Relaxed structures: Mg2C3

In Mg2C3, one C atom in 36 (5-fold site) was replaced by B, N or Si. All runs used one cell of 60 atoms, in which the atoms and the lattice relaxed.

Mg2C3 (C2/m), relaxed in r2SCAN+rVV10:
{"group": "C2/m", "cell": {"a": 4.77, "b": 4.668, "c": 4.992, "beta": 104.16}, "sites": [["C", "2a", 0, 0, 0], ["C", "4i", 0.1969, 0, 0.2383], ["Mg", "4i", 0.1917, 0.5, 0.3008]]}

B substituting for C (5-fold site) in Mg2C3 (C2/m), 1 in 36, relaxed in r2SCAN:
60
Lattice="3.593 7.0588 -4.9235 -3.593 7.0588 4.9235 9.4989 0 -0.0665" pbc="T T T"
C 8.355 7.059 -4.952
B 4.21 7.059 -3.814
C 8.968 7.059 -3.778
Mg 11.281 7.059 -3.498
Mg 6.538 7.059 -3.435
Mg 8.965 2.367 -1.554
Mg 8.965 11.75 -1.554
Mg 4.207 2.332 -1.507
Mg 1.836 4.705 -1.495
Mg 6.586 4.711 -1.53
Mg 4.22 7.059 -1.499
Mg 8.957 7.059 -1.545
Mg 1.836 9.413 -1.495
Mg 6.586 9.406 -1.53
Mg 4.207 11.786 -1.507
C 1.755 2.373 -1.186
C 6.517 2.351 -1.222
C 4.129 4.676 -1.191
C 8.875 4.708 -1.228
C 1.723 7.059 -1.189
C 6.517 7.059 -1.185
C 4.129 9.441 -1.191
C 8.875 9.409 -1.228
C 1.755 11.745 -1.186
C 6.517 11.767 -1.222
C 2.377 2.372 -0.019
C 7.13 2.361 -0.046
C 0.001 4.714 0.005
C 4.761 4.685 -0.028
C 2.357 7.059 -0.033
C 7.148 7.059 -0.017
C 0.001 9.403 0.005
C 4.761 9.432 -0.028
C 2.377 11.746 -0.019
C 7.13 11.756 -0.046
C 3.005 2.37 1.148
C 7.734 2.384 1.129
C 5.382 4.692 1.14
C 3.001 7.059 1.126
C 5.382 9.426 1.14
C 3.005 11.748 1.148
C 7.734 11.734 1.129
C 0.627 4.72 1.173
C 7.758 7.059 1.155
C 0.627 9.398 1.173
Mg 7.668 4.726 1.446
Mg 5.282 7.059 1.401
Mg 7.668 9.392 1.446
Mg 5.296 2.346 1.456
Mg 0.543 2.415 1.502
Mg 2.926 4.71 1.459
Mg 0.535 7.059 1.49
Mg 2.926 9.407 1.459
Mg 0.543 11.702 1.502
Mg 5.296 11.772 1.456
Mg 2.966 7.059 3.354
Mg -1.786 7.059 3.517
C 5.189 7.059 3.572
C 0.554 7.059 3.723
C 5.808 7.059 4.741

B substituting for C (5-fold site) in Mg2C3 (C2/m), 1 in 36, relaxed in PBEsol:
60
Lattice="3.5903 7.0201 -4.8842 -3.5903 7.0201 4.8842 9.5437 0 -0.028" pbc="T T T"
C 8.375 7.02 -4.893
B 4.226 7.02 -3.781
C 9.016 7.02 -3.729
Mg 6.552 7.02 -3.395
Mg 11.32 7.02 -3.44
Mg 4.224 2.321 -1.477
Mg 9.005 2.351 -1.504
Mg 1.841 4.68 -1.473
Mg 6.613 4.685 -1.491
Mg 4.236 7.02 -1.467
Mg 8.994 7.02 -1.496
Mg 1.841 9.36 -1.473
Mg 6.613 9.355 -1.491
Mg 4.224 11.72 -1.477
Mg 9.005 11.689 -1.504
C 6.523 2.338 -1.184
C 1.74 2.36 -1.168
C 4.123 4.652 -1.161
C 8.891 4.683 -1.179
C 1.704 7.02 -1.17
C 4.123 9.388 -1.161
C 8.891 9.358 -1.179
C 1.74 11.68 -1.168
C 6.523 11.702 -1.184
C 6.523 7.02 -1.145
C 7.164 2.346 -0.018
C 2.388 2.357 -0.009
C 0.001 4.688 0.005
C 4.784 4.659 -0.009
C 2.366 7.02 -0.024
C 7.182 7.02 0.013
C 0.001 9.352 0.005
C 4.784 9.381 -0.009
C 2.388 11.683 -0.009
C 7.164 11.694 -0.018
C 3.044 2.354 1.148
C 7.795 2.368 1.15
C 5.433 4.666 1.15
C 3.04 7.02 1.124
C 5.433 9.375 1.15
C 3.044 11.687 1.148
C 7.795 11.672 1.15
C 0.657 4.694 1.163
C 7.818 7.02 1.176
C 0.657 9.346 1.163
Mg 5.31 7.02 1.408
Mg 5.326 2.333 1.464
Mg 0.548 2.398 1.492
Mg 2.944 4.683 1.457
Mg 7.709 4.698 1.463
Mg 0.542 7.02 1.478
Mg 7.709 9.342 1.463
Mg 2.944 9.357 1.457
Mg 0.548 11.642 1.492
Mg 5.326 11.707 1.464
Mg 2.99 7.02 3.354
Mg -1.774 7.02 3.496
C 5.208 7.02 3.58
C 0.553 7.02 3.711
C 5.852 7.02 4.74

B substituting for C (5-fold site) in Mg2C3 (C2/m), 1 in 36, relaxed in r2SCAN+rVV10:
60
Lattice="3.5832 7.0415 -4.9002 -3.5832 7.0415 4.9002 9.4965 0 -0.049" pbc="T T T"
C 8.344 7.042 -4.92
B 4.207 7.042 -3.794
C 8.965 7.042 -3.751
Mg 11.272 7.042 -3.47
Mg 6.531 7.042 -3.414
Mg 4.202 2.327 -1.49
Mg 8.959 2.36 -1.528
Mg 1.832 4.694 -1.482
Mg 6.58 4.699 -1.509
Mg 4.214 7.042 -1.481
Mg 8.95 7.042 -1.519
Mg 1.832 9.389 -1.482
Mg 6.58 9.384 -1.509
Mg 8.959 11.723 -1.528
Mg 4.202 11.756 -1.49
C 6.506 2.345 -1.204
C 1.746 2.368 -1.178
C 4.119 4.666 -1.178
C 8.864 4.697 -1.206
C 1.714 7.042 -1.181
C 6.506 7.042 -1.166
C 4.119 9.417 -1.178
C 8.864 9.386 -1.206
C 1.746 11.715 -1.178
C 6.506 11.738 -1.204
C 2.376 2.366 -0.014
C 7.128 2.355 -0.033
C 0.001 4.702 0.005
C 4.76 4.674 -0.02
C 2.355 7.042 -0.029
C 7.147 7.042 -0.003
C 0.001 9.381 0.005
C 4.76 9.409 -0.02
C 2.376 11.717 -0.014
C 7.128 11.729 -0.033
C 3.013 2.363 1.148
C 7.742 2.376 1.137
C 5.39 4.681 1.144
C 3.008 7.042 1.125
C 5.39 9.402 1.144
C 3.013 11.72 1.148
C 7.742 11.707 1.137
C 0.636 4.708 1.168
C 7.765 7.042 1.164
C 0.636 9.375 1.168
Mg 7.67 4.713 1.45
Mg 5.284 7.042 1.402
Mg 7.67 9.37 1.45
Mg 5.299 2.341 1.457
Mg 0.547 2.409 1.494
Mg 2.929 4.699 1.455
Mg 0.54 7.042 1.481
Mg 2.929 9.384 1.455
Mg 0.547 11.674 1.494
Mg 5.299 11.743 1.457
Mg 2.968 7.042 3.353
Mg -1.779 7.042 3.504
C 5.187 7.042 3.572
C 0.554 7.042 3.712
C 5.815 7.042 4.736

B substituting for C (5-fold site) in Mg2C3 (C2/m), 1 in 36, relaxed in HSE06:
60
Lattice="3.6063 7.0418 -4.923 -3.6063 7.0418 4.923 9.5137 0 -0.0814" pbc="T T T"
C 8.376 7.042 -4.959
B 4.223 7.042 -3.824
C 8.988 7.042 -3.791
Mg 11.3 7.042 -3.509
Mg 6.549 7.042 -3.436
Mg 8.989 2.37 -1.57
Mg 8.978 7.042 -1.56
Mg 8.989 11.713 -1.57
Mg 4.222 2.325 -1.515
Mg 1.849 4.695 -1.499
Mg 6.604 4.7 -1.541
Mg 4.235 7.042 -1.507
Mg 1.849 9.389 -1.499
Mg 6.604 9.383 -1.541
Mg 4.222 11.758 -1.515
C 6.53 2.344 -1.226
C 1.757 2.368 -1.185
C 4.138 4.663 -1.193
C 8.888 4.699 -1.237
C 1.725 7.042 -1.188
C 6.526 7.042 -1.19
C 4.138 9.42 -1.193
C 8.888 9.384 -1.237
C 1.757 11.716 -1.185
C 6.53 11.74 -1.226
C 7.143 2.355 -0.056
C 7.143 11.728 -0.056
C 2.379 2.365 -0.022
C 0.001 4.706 0.005
C 4.768 4.672 -0.035
C 2.361 7.042 -0.038
C 7.158 7.042 -0.027
C 0.001 9.378 0.005
C 4.768 9.411 -0.035
C 2.379 11.718 -0.022
C 3.007 2.363 1.139
C 7.749 2.378 1.113
C 5.388 4.678 1.127
C 3.007 7.042 1.115
C 7.768 7.042 1.139
C 5.388 9.405 1.127
C 3.007 11.721 1.139
C 7.749 11.706 1.113
C 0.63 4.711 1.167
C 0.63 9.372 1.167
Mg 5.296 2.339 1.449
Mg 7.671 4.714 1.436
Mg 5.28 7.042 1.392
Mg 7.671 9.369 1.436
Mg 5.296 11.744 1.449
Mg 0.536 2.418 1.506
Mg 2.923 4.7 1.457
Mg 0.527 7.042 1.489
Mg 2.923 9.384 1.457
Mg 0.536 11.665 1.506
Mg 2.965 7.042 3.34
Mg -1.786 7.042 3.514
C 5.182 7.042 3.562
C 0.549 7.042 3.719
C 5.806 7.042 4.718

N substituting for C (5-fold site) in Mg2C3 (C2/m), 1 in 36, relaxed in r2SCAN:
60
Lattice="3.6023 6.9948 -4.9944 -3.6023 6.9948 4.9944 9.4224 0 -0.1455" pbc="T T T"
C 3.623 6.995 -4.945
C 8.879 6.995 -3.871
N 4.177 6.995 -3.787
Mg 11.121 6.995 -3.573
Mg 6.51 6.995 -3.526
Mg 4.182 2.318 -1.578
Mg 8.904 2.374 -1.648
Mg 6.534 4.668 -1.614
Mg 4.168 6.995 -1.564
Mg 8.883 6.995 -1.632
Mg 6.534 9.322 -1.614
Mg 8.904 11.616 -1.648
Mg 4.182 11.671 -1.578
Mg 1.835 4.662 -1.539
Mg 1.835 9.327 -1.539
C 6.503 2.312 -1.295
C 4.135 4.659 -1.268
C 8.834 4.676 -1.335
C 6.451 6.995 -1.316
C 4.135 9.33 -1.268
C 8.834 9.313 -1.335
C 6.503 11.678 -1.295
C 1.769 2.319 -1.242
C 1.794 6.995 -1.227
C 1.769 11.67 -1.242
C 7.084 2.311 -0.107
C 4.71 4.654 -0.072
C 7.037 6.995 -0.129
C 4.71 9.336 -0.072
C 7.084 11.678 -0.107
C 2.331 2.304 -0.042
C 0.002 4.677 -0.003
C 2.372 6.995 -0.033
C 0.002 9.313 -0.003
C 2.331 11.685 -0.042
C 7.69 2.298 1.076
C 5.288 4.648 1.121
C 7.632 6.995 1.057
C 5.288 9.342 1.121
C 7.69 11.692 1.076
C 2.897 2.298 1.158
C 0.59 4.681 1.185
C 2.956 6.995 1.156
C 0.59 9.309 1.185
C 2.897 11.692 1.158
Mg 5.228 2.321 1.431
Mg 7.59 4.656 1.38
Mg 5.24 6.995 1.427
Mg 7.59 9.333 1.38
Mg 5.228 11.668 1.431
Mg 0.531 2.398 1.517
Mg 2.886 4.662 1.469
Mg 0.535 6.995 1.486
Mg 2.886 9.327 1.469
Mg 0.531 11.592 1.517
Mg -1.731 6.995 3.389
Mg 2.918 6.995 3.377
C 0.53 6.995 3.726
C 5.287 6.995 3.726
C 1.105 6.995 4.92

N substituting for C (5-fold site) in Mg2C3 (C2/m), 1 in 36, relaxed in r2SCAN+rVV10:
60
Lattice="3.5893 6.9778 -4.9724 -3.5893 6.9778 4.9724 9.4124 0 -0.1275" pbc="T T T"
C 3.611 6.978 -4.924
N 4.171 6.978 -3.768
C 8.868 6.978 -3.843
Mg 6.496 6.978 -3.507
Mg 11.106 6.978 -3.545
Mg 4.173 2.313 -1.562
Mg 8.891 2.367 -1.622
Mg 6.523 4.656 -1.592
Mg 8.871 6.978 -1.606
Mg 6.523 9.299 -1.592
Mg 4.173 11.642 -1.562
Mg 8.891 11.589 -1.622
Mg 1.828 4.651 -1.526
Mg 4.159 6.978 -1.548
Mg 1.828 9.305 -1.526
C 6.488 2.306 -1.278
C 4.121 4.648 -1.255
C 8.817 4.664 -1.314
C 6.436 6.978 -1.299
C 4.121 9.308 -1.255
C 8.817 9.291 -1.314
C 6.488 11.649 -1.278
C 1.759 2.313 -1.234
C 1.784 6.978 -1.219
C 1.759 11.643 -1.234
C 7.077 2.306 -0.093
C 4.705 4.643 -0.063
C 7.03 6.978 -0.116
C 4.705 9.313 -0.063
C 7.077 11.649 -0.093
C 2.33 2.298 -0.038
C 0.003 4.665 -0.003
C 2.369 6.978 -0.028
C 0.003 9.291 -0.003
C 2.33 11.657 -0.038
C 7.69 2.292 1.086
C 5.292 4.637 1.127
C 7.633 6.978 1.065
C 5.292 9.318 1.127
C 7.69 11.663 1.086
C 2.902 2.293 1.16
C 0.598 4.669 1.182
C 2.96 6.978 1.157
C 0.598 9.287 1.182
C 2.902 11.662 1.16
Mg 5.226 2.316 1.433
Mg 7.587 4.644 1.386
Mg 5.238 6.978 1.428
Mg 7.587 9.311 1.386
Mg 5.226 11.64 1.433
Mg 0.536 2.389 1.51
Mg 2.887 4.65 1.465
Mg 0.538 6.978 1.479
Mg 2.887 9.306 1.465
Mg 0.536 11.567 1.51
Mg -1.726 6.978 3.377
Mg 2.92 6.978 3.376
C 0.531 6.978 3.716
C 5.283 6.978 3.725
C 1.114 6.978 4.907

Si substituting for C (5-fold site) in Mg2C3 (C2/m), 1 in 36, relaxed in r2SCAN:
60
Lattice="3.6478 7.0952 -4.8842 -3.6478 7.0952 4.8842 9.693 0 -0.0217" pbc="T T T"
Si 4.404 7.095 -3.783
C 9.14 7.095 -3.72
Mg 6.878 7.095 -3.356
Mg 11.41 7.095 -3.425
Mg 9.136 2.371 -1.485
Mg 1.854 4.723 -1.466
Mg 6.712 4.718 -1.482
Mg 9.13 7.095 -1.47
Mg 1.854 9.468 -1.466
Mg 6.712 9.472 -1.482
Mg 9.136 11.82 -1.485
Mg 4.313 2.346 -1.443
Mg 4.313 11.844 -1.443
Mg 4.253 7.095 -1.277
C 6.632 2.361 -1.194
C 9.034 4.723 -1.155
C 1.663 7.095 -1.174
C 9.034 9.467 -1.155
C 6.632 11.829 -1.194
C 1.783 2.382 -1.138
C 4.169 4.696 -1.124
C 6.645 7.095 -1.112
C 4.169 9.494 -1.124
C 1.783 11.808 -1.138
C 2.342 7.095 -0.052
C 2.459 2.41 0.005
C 7.254 2.374 -0.02
C -0.008 4.738 0.019
C 4.864 4.71 0.003
C 7.318 7.095 0.039
C -0.008 9.452 0.019
C 4.864 9.48 0.003
C 2.459 11.781 0.005
C 7.254 11.817 -0.02
C 3.094 7.095 1.044
C 3.145 2.41 1.137
C 5.535 4.735 1.148
C 5.535 9.455 1.148
C 3.145 11.78 1.137
C 7.863 2.399 1.156
C 0.652 4.763 1.173
C 7.947 7.095 1.2
C 0.652 9.427 1.173
C 7.863 11.791 1.156
Mg 5.398 7.095 1.326
Mg 3.006 4.73 1.439
Mg 3.006 9.46 1.439
Mg 5.427 2.403 1.48
Mg 0.518 2.534 1.528
Mg 7.817 4.751 1.485
Mg 0.543 7.095 1.463
Mg 7.817 9.439 1.485
Mg 0.518 11.656 1.528
Mg 5.427 11.787 1.48
Mg 2.979 7.095 3.264
C 5.166 7.095 3.433
Mg -1.689 7.095 3.506
C 0.634 7.095 3.693
C 5.802 7.095 4.537
C 1.256 7.095 4.862

Si substituting for C (5-fold site) in Mg2C3 (C2/m), 1 in 36, relaxed in PBEsol:
60
Lattice="3.6492 7.0569 -4.8463 -3.6492 7.0569 4.8463 9.7392 0 0.0101" pbc="T T T"
Si 4.441 7.057 -3.743
C 9.195 7.057 -3.677
Mg 11.464 7.057 -3.382
Mg 6.915 7.057 -3.32
Mg 4.333 2.334 -1.414
Mg 9.18 2.355 -1.439
Mg 1.862 4.702 -1.445
Mg 6.742 4.697 -1.45
Mg 9.177 7.057 -1.429
Mg 1.862 9.412 -1.445
Mg 6.742 9.417 -1.45
Mg 4.333 11.78 -1.414
Mg 9.18 11.759 -1.439
C 6.637 2.351 -1.161
C 1.653 7.057 -1.158
Mg 4.284 7.057 -1.24
C 6.637 11.762 -1.161
C 1.762 2.37 -1.12
C 4.16 4.669 -1.096
C 9.052 4.702 -1.114
C 6.654 7.057 -1.08
C 4.16 9.445 -1.096
C 9.052 9.412 -1.114
C 1.762 11.744 -1.12
C 2.466 2.391 0.012
C 7.29 2.361 0.001
C -0.008 4.717 0.018
C 4.885 4.683 0.018
C 2.357 7.057 -0.044
C -0.008 9.396 0.018
C 4.885 9.431 0.018
C 2.466 11.723 0.012
C 7.29 11.753 0.001
C 7.35 7.057 0.061
C 3.133 7.057 1.039
C 3.184 2.385 1.131
C 3.184 11.729 1.131
C 7.928 2.383 1.167
C 0.681 4.742 1.161
C 5.582 4.708 1.153
C 8.003 7.057 1.214
C 0.681 9.371 1.161
C 5.582 9.405 1.153
C 7.928 11.73 1.167
Mg 5.424 7.057 1.345
Mg 3.018 4.703 1.434
Mg 0.545 7.057 1.45
Mg 3.018 9.411 1.434
Mg 5.458 2.388 1.484
Mg 0.51 2.526 1.516
Mg 7.851 4.724 1.495
Mg 7.851 9.39 1.495
Mg 0.51 11.588 1.516
Mg 5.458 11.726 1.484
Mg 3.002 7.057 3.258
Mg -1.683 7.057 3.477
C 5.178 7.057 3.456
C 0.634 7.057 3.676
C 5.851 7.057 4.55
C 1.284 7.057 4.835

Si substituting for C (5-fold site) in Mg2C3 (C2/m), 1 in 36, relaxed in r2SCAN+rVV10:
60
Lattice="3.6375 7.0792 -4.8642 -3.6375 7.0792 4.8642 9.6845 0 -0.0077" pbc="T T T"
Si 4.398 7.079 -3.76
C 9.134 7.079 -3.698
Mg 11.398 7.079 -3.403
Mg 6.869 7.079 -3.338
Mg 9.126 2.364 -1.463
Mg 1.85 4.714 -1.456
Mg 6.703 4.708 -1.465
Mg 9.12 7.079 -1.45
Mg 1.85 9.445 -1.456
Mg 6.703 9.45 -1.465
Mg 9.126 11.794 -1.463
Mg 4.306 2.341 -1.429
Mg 4.306 11.817 -1.429
Mg 4.25 7.079 -1.261
C 6.618 2.355 -1.18
C 1.656 7.079 -1.166
C 6.618 11.803 -1.18
C 1.772 2.378 -1.132
C 4.159 4.685 -1.113
C 9.019 4.714 -1.138
C 6.633 7.079 -1.098
C 9.019 9.444 -1.138
C 4.159 9.473 -1.113
C 1.772 11.78 -1.132
C 2.455 2.404 0.008
C 7.249 2.367 -0.01
C -0.008 4.729 0.018
C 4.86 4.699 0.01
C 2.342 7.079 -0.048
C 7.311 7.079 0.049
C -0.008 9.429 0.018
C 4.86 9.46 0.01
C 2.455 11.755 0.008
C 7.249 11.791 -0.01
C 3.097 7.079 1.044
C 3.149 2.402 1.136
C 3.149 11.757 1.136
C 7.866 2.392 1.161
C 5.536 4.724 1.151
C 0.659 4.754 1.168
C 7.944 7.079 1.207
C 0.659 9.404 1.168
C 5.536 9.434 1.151
C 7.866 11.766 1.161
Mg 5.396 7.079 1.33
Mg 3.005 4.72 1.436
Mg 3.005 9.438 1.436
Mg 5.426 2.397 1.479
Mg 0.521 2.53 1.52
Mg 7.813 4.739 1.487
Mg 0.544 7.079 1.456
Mg 7.813 9.42 1.487
Mg 0.521 11.628 1.52
Mg 5.426 11.761 1.479
Mg 2.98 7.079 3.262
C 5.163 7.079 3.436
Mg -1.685 7.079 3.49
C 0.632 7.079 3.683
C 5.806 7.079 4.536
C 1.262 7.079 4.848

Si substituting for C (5-fold site) in Mg2C3 (C2/m), 1 in 36, relaxed in HSE06:
60
Lattice="3.6661 7.0746 -4.8851 -3.6661 7.0746 4.8851 9.7166 0 -0.0404" pbc="T T T"
Si 4.43 7.075 -3.794
C 9.171 7.075 -3.735
Mg 6.902 7.075 -3.365
Mg 11.442 7.075 -3.436
Mg 4.335 2.341 -1.451
Mg 9.171 2.374 -1.502
Mg 1.868 4.708 -1.468
Mg 6.736 4.708 -1.498
Mg 9.161 7.075 -1.488
Mg 1.868 9.441 -1.468
Mg 6.736 9.442 -1.498
Mg 4.335 11.808 -1.451
Mg 9.171 11.775 -1.502
Mg 4.269 7.075 -1.288
C 6.651 2.355 -1.202
C 9.057 4.712 -1.167
C 1.664 7.075 -1.17
C 9.057 9.437 -1.167
C 6.651 11.794 -1.202
C 1.786 2.374 -1.135
C 4.176 4.681 -1.122
C 6.659 7.075 -1.121
C 4.176 9.468 -1.122
C 1.786 11.775 -1.135
C 2.35 7.075 -0.058
C 2.467 2.401 0
C 7.273 2.366 -0.033
C -0.008 4.727 0.019
C 4.876 4.695 -0.003
C 7.333 7.075 0.024
C -0.008 9.423 0.019
C 4.876 9.455 -0.003
C 2.467 11.748 0
C 7.273 11.783 -0.033
C 3.103 7.075 1.03
C 3.159 2.403 1.123
C 7.881 2.389 1.137
C 5.55 4.721 1.134
C 5.55 9.428 1.134
C 3.159 11.746 1.123
C 7.881 11.76 1.137
C 0.654 4.749 1.167
C 7.963 7.075 1.178
C 0.654 9.4 1.167
Mg 5.399 7.075 1.312
Mg 3.006 4.716 1.434
Mg 3.006 9.433 1.434
Mg 5.433 2.395 1.471
Mg 0.503 2.525 1.531
Mg 7.825 4.737 1.472
Mg 0.533 7.075 1.46
Mg 7.825 9.412 1.472
Mg 0.503 11.624 1.531
Mg 5.433 11.754 1.471
Mg 2.976 7.075 3.247
C 5.16 7.075 3.421
Mg -1.685 7.075 3.502
C 0.635 7.075 3.687
C 5.796 7.075 4.513
C 1.252 7.075 4.853
